Relaxed surfaces of Zn2AlYSe5 (R3m)

Miller indices refer to the conventional cell with roughly a = 4.1 Å, c = 45.9 Å. A slab's termination, or an adsorbate's site, needn't be the most stable one. Unless it was free, the lattice is the bulk crystal's, which may come from another functional.

A (0001) slab (1 Al, 5 Se, 1 Y and 2 Zn atoms), relaxed in r2SCAN+rVV10 with the first 2 atoms held:
9
Lattice="4.032 0 0 -2.016 3.4918 0 0 0 28.1937" pbc="T T F"
Y 0 0 12.456
Se 2.016 1.164 14.121
Se 0 0 7.635
Zn 0 2.328 8.291
Se 0 2.328 10.967
Zn 2.016 1.164 16.436
Se 0 2.328 17.368
Al 0 2.328 19.741
Se 2.016 1.164 20.629

A (11-20) slab (6 Al, 30 Se, 6 Y and 12 Zn atoms), relaxed in r2SCAN+rVV10 with the first 18 atoms held:
54
Lattice="6.9837 0 0 2.3279 15.6326 0 0 0 25.3801" pbc="T T F"
Se 4.656 0.766 11.682
Al 4.656 3.191 11.682
Se 6.984 3.957 11.682
Se 4.656 6.696 11.682
Zn 6.984 7.427 11.682
Se 6.984 9.979 11.682
Y 4.656 11.502 11.682
Se 2.328 13.167 11.682
Zn 2.328 15.52 11.682
Se 1.164 0.766 13.698
Al 1.164 3.191 13.698
Se 3.492 3.957 13.698
Se 1.164 6.696 13.698
Zn 3.492 7.427 13.698
Se 3.492 9.979 13.698
Y 8.148 11.502 13.698
Se 5.82 13.167 13.698
Zn 5.82 15.52 13.698
Se 6.764 10.063 7.398
Se 2.254 13.238 7.425
Se 7.351 3.8 7.609
Se 4.594 6.373 7.6
Se 4.634 1.305 7.656
Y 4.59 11.724 7.754
Zn 8.844 15.51 8.003
Al 5.083 4.007 8.137
Zn 6.527 7.775 8.162
Zn 3.588 0.139 9.486
Se 3.488 10.007 9.516
Y 8.093 11.516 9.501
Se 1.112 6.821 9.64
Se 5.844 13.279 9.606
Se 1.169 0.664 9.694
Al 1.104 3.055 9.668
Zn 3.465 7.317 9.679
Se 3.348 4.005 9.912
Se 6.84 4.005 15.468
Se 4.661 0.664 15.686
Al 4.596 3.055 15.712
Se 4.604 6.821 15.74
Zn 6.957 7.317 15.701
Se 2.353 13.279 15.774
Zn 0.096 0.139 15.894
Se 6.98 10.007 15.864
Y 4.601 11.516 15.88
Al 1.591 4.007 17.243
Zn 3.035 7.775 17.218
Zn 5.352 15.51 17.377
Y 8.082 11.724 17.626
Se 1.142 1.305 17.724
Se 3.859 3.8 17.771
Se 1.102 6.373 17.78
Se 3.272 10.063 17.983
Se 5.746 13.238 17.956

A (01-12) slab (3 Al, 15 Se, 3 Y and 6 Zn atoms), relaxed in r2SCAN+rVV10 with the first 9 atoms held:
27
Lattice="4.032 0 0 0 15.8049 0 0 0 24.7158" pbc="T T F"
Se 2.016 15.705 11.104
Al 2.016 2.299 11.461
Se 0 12.338 11.779
Se 2.016 5.766 11.977
Zn 0 14.665 12.126
Se 0 2.886 12.725
Y 2.016 10.52 12.685
Zn 0 6.317 13.236
Se 0 8.842 13.612
Se 0 0.989 7.418
Se 0 5.744 8.007
Se 2.016 13.212 8.147
Al 0 3.264 8.176
Zn 2.016 15.617 8.359
Y 0 11.525 9.15
Se 2.016 3.381 9.46
Zn 2.016 6.021 9.541
Se 2.016 9.691 9.956
Se 0 15.123 14.554
Al 0 1.817 14.912
Zn 2.016 13.926 14.965
Se 0 5.516 15.532
Se 2.016 11.66 15.468
Se 2.016 2.185 16.085
Zn 2.016 6.599 16.194
Y 0 9.739 16.194
Se 2.016 8.528 17.615
